Relaxed surfaces of Rb3Au3Zn4 (P-3m1)

Miller indices refer to the conventional cell with roughly a = 4.4 Å, c = 16.6 Å. A slab's termination, or an adsorbate's site, needn't be the most stable one. Unless it was free, the lattice is the bulk crystal's, which may come from another functional.

A (0001) slab (3 Au, 3 Rb and 4 Zn atoms), relaxed in LDA with the first 4 atoms held:
10
Lattice="4.4071 0 0 -2.2036 3.8167 0 0 0 29.367" pbc="T T F"
Rb 2.204 1.272 12.116
Zn 0 0 14.893
Au 0 2.544 15.155
Zn 2.204 1.272 15.395
Rb 0 2.544 8.017
Au 0 0 9.987
Rb 0 0 18.174
Au 2.204 1.272 21.001
Zn 0 2.544 21.04
Zn 0 0 21.359

A (11-26) slab (21 Au, 21 Rb and 28 Zn atoms), relaxed in LDA with the first 26 atoms held:
70
Lattice="7.6334 0 0 0 20.9445 0 0 0 26.9426" pbc="T T F"
Au 2.544 7.49 11.577
Zn 5.089 7.676 11.729
Au 0 0.735 11.762
Rb 3.817 11.207 11.762
Zn 2.544 14.739 11.796
Au 5.089 14.925 11.947
Zn 0 15.128 12.113
Rb 6.361 18.673 12.157
Rb 5.089 2.35 13.077
Zn 3.817 5.895 13.121
Au 6.361 6.098 13.287
Zn 1.272 6.285 13.438
Rb 0 9.816 13.471
Zn 6.361 13.348 13.505
Au 3.817 20.289 13.471
Au 1.272 13.534 13.656
Zn 3.817 13.737 13.822
Rb 2.544 17.282 13.866
Rb 1.272 0.959 14.786
Zn 0 4.504 14.83
Au 2.544 4.707 14.996
Zn 5.089 4.894 15.147
Rb 3.817 8.425 15.18
Zn 2.544 11.957 15.214
Au 0 18.898 15.18
Au 5.089 12.143 15.365
Rb 1.051 6.869 7.701
Zn -0.001 10.235 8.11
Rb 3.518 13.928 8.068
Au 0.089 3.781 8.26
Zn 5.074 10.476 8.349
Au 2.523 10.494 8.479
Rb 6.5 0.605 8.555
Zn 2.563 17.735 8.573
Zn 0.012 17.994 8.803
Au 5.097 18.018 8.926
Rb 5.108 5.255 9.475
Zn 3.811 8.611 9.669
Au 6.354 8.787 9.818
Au 4.055 2.279 10.002
Rb 7.584 12.725 10.035
Zn 6.35 16.068 10.036
Au 1.254 16.184 10.148
Zn 1.226 9.112 10.153
Zn 3.784 16.464 10.426
Rb 2.688 20.353 10.43
Rb 1.317 3.736 11.25
Zn 0.006 7.219 11.39
Zn 7.627 12.413 15.552
Rb 6.316 15.897 15.693
Zn 3.85 3.169 16.517
Rb 4.945 20.224 16.513
Au 6.379 3.449 16.795
Zn 6.407 10.52 16.79
Zn 1.284 3.565 16.907
Rb 0.05 6.908 16.908
Au 3.578 17.354 16.94
Au 1.28 10.845 17.124
Zn 3.822 11.022 17.274
Rb 2.525 14.378 17.468
Au 2.537 1.615 18.017
Zn 7.621 1.638 18.14
Zn 5.07 1.897 18.369
Rb 1.134 19.028 18.388
Au 5.11 9.139 18.464
Zn 2.559 9.156 18.593
Au 7.544 15.852 18.683
Zn 0.001 9.398 18.832
Rb 4.115 5.705 18.874
Rb 6.583 12.764 19.241

A (10-12) slab (12 Au, 12 Rb and 16 Zn atoms), relaxed in LDA:
40
Lattice="4.4071 0 0 0 17.9481 0 0 0 29.0378" pbc="T T F"
Zn 0 11.655 8.076
Zn 0 0.214 8.422
Rb 0 8.269 8.83
Au 2.204 5.858 9.246
Au 2.204 11.533 9.232
Rb 0 14.786 9.213
Rb 0 3.402 9.414
Au 2.204 0.083 9.574
Zn 0 11.247 10.579
Zn 0 17.779 10.93
Zn 2.204 10.144 11.375
Zn 2.204 16.682 11.737
Rb 2.204 6.588 12.406
Au 0 4.16 12.642
Au 0 9.808 12.656
Rb 2.204 13.14 12.806
Au 0 16.313 12.995
Rb 2.204 1.775 13.134
Zn 2.204 9.554 13.88
Zn 2.204 16.1 14.239
Zn 0 8.434 14.799
Zn 0 14.98 15.157
Rb 0 4.81 15.904
Au 2.204 8.22 16.042
Rb 0 11.394 16.231
Au 2.204 2.426 16.396
Au 2.204 14.725 16.381
Rb 0 17.945 16.632
Zn 0 7.852 17.301
Zn 0 14.389 17.663
Zn 2.204 6.755 18.108
Zn 2.204 13.287 18.458
Au 0 6.502 19.464
Rb 2.204 3.183 19.624
Au 0 0.727 19.791
Rb 2.204 9.747 19.824
Au 0 13 19.806
Rb 2.204 16.265 20.207
Zn 2.204 6.371 20.616
Zn 2.204 12.878 20.962

A (01-13) slab (24 Au, 24 Rb and 32 Zn atoms), relaxed in LDA with the first 30 atoms held:
80
Lattice="8.8143 0 0 -2.2036 19.8738 0 0 0 28.3783" pbc="T T F"
Zn 2.204 2.989 12.079
Zn 6.611 2.989 12.079
Au 2.204 15.956 12.278
Au 6.611 15.956 12.278
Rb 0 0 12.629
Rb 4.407 0 12.629
Au 0 3.918 12.981
Au 4.407 3.918 12.981
Zn 0 16.885 13.18
Zn 4.407 16.885 13.18
Rb 0 7.868 13.309
Rb 4.407 7.868 13.309
Zn 2.204 4.865 13.869
Zn 6.611 4.865 13.869
Au 0 11.036 14.189
Au 4.407 11.036 14.189
Zn 2.204 17.207 14.509
Zn 6.611 17.207 14.509
Rb 0 14.205 15.069
Rb 4.407 14.205 15.069
Zn 0 5.188 15.199
Zn 4.407 5.188 15.199
Au 0 18.155 15.398
Au 4.407 18.155 15.398
Rb 2.204 2.199 15.749
Rb 6.611 2.199 15.749
Au 2.204 6.117 16.1
Au 6.611 6.117 16.1
Zn 2.204 19.084 16.299
Zn 6.611 19.084 16.299
Rb 0 10.18 8.406
Zn 2.21 12.883 8.393
Zn 6.604 12.883 8.393
Rb 4.408 10.071 8.677
Zn 0 0.636 9.246
Zn 4.407 0.639 9.234
Au 0 13.593 9.289
Au 4.407 13.6 9.291
Rb 0.001 17.614 9.294
Rb 4.405 17.611 9.278
Rb 2.287 5.338 9.83
Rb 6.525 5.34 9.833
Au -0.001 7.524 9.974
Au 2.204 1.437 10.068
Au 6.61 1.436 10.068
Zn 2.203 14.715 10.109
Zn 6.612 14.714 10.11
Au 2.334 8.662 10.731
Au 6.48 8.664 10.733
Zn 0 2.679 10.774
Zn 4.407 2.657 10.788
Zn 0 15.007 11.398
Zn 4.407 15.01 11.399
Rb 2.21 11.798 11.866
Rb 6.604 11.799 11.867
Rb 2.197 10.275 16.513
Rb 6.617 10.273 16.512
Zn 0 7.062 16.98
Zn 4.407 7.066 16.98
Au 2.073 13.411 17.647
Au 6.742 13.409 17.645
Zn 0 19.416 17.591
Zn 4.407 19.394 17.604
Au 0.001 0.763 18.31
Au 4.407 0.762 18.31
Zn 2.205 7.358 18.269
Zn 6.61 7.359 18.269
Au 4.408 14.549 18.404
Rb 2.12 16.735 18.549
Rb 6.697 16.733 18.545
Zn 2.204 1.56 19.144
Zn 6.611 1.563 19.133
Rb 0.002 4.462 19.1
Rb 4.406 4.459 19.084
Au 0 8.473 19.087
Au 4.407 8.48 19.09
Rb 0 12.002 19.701
Zn 2.197 9.19 19.985
Zn 6.617 9.19 19.985
Rb 4.407 11.893 19.972
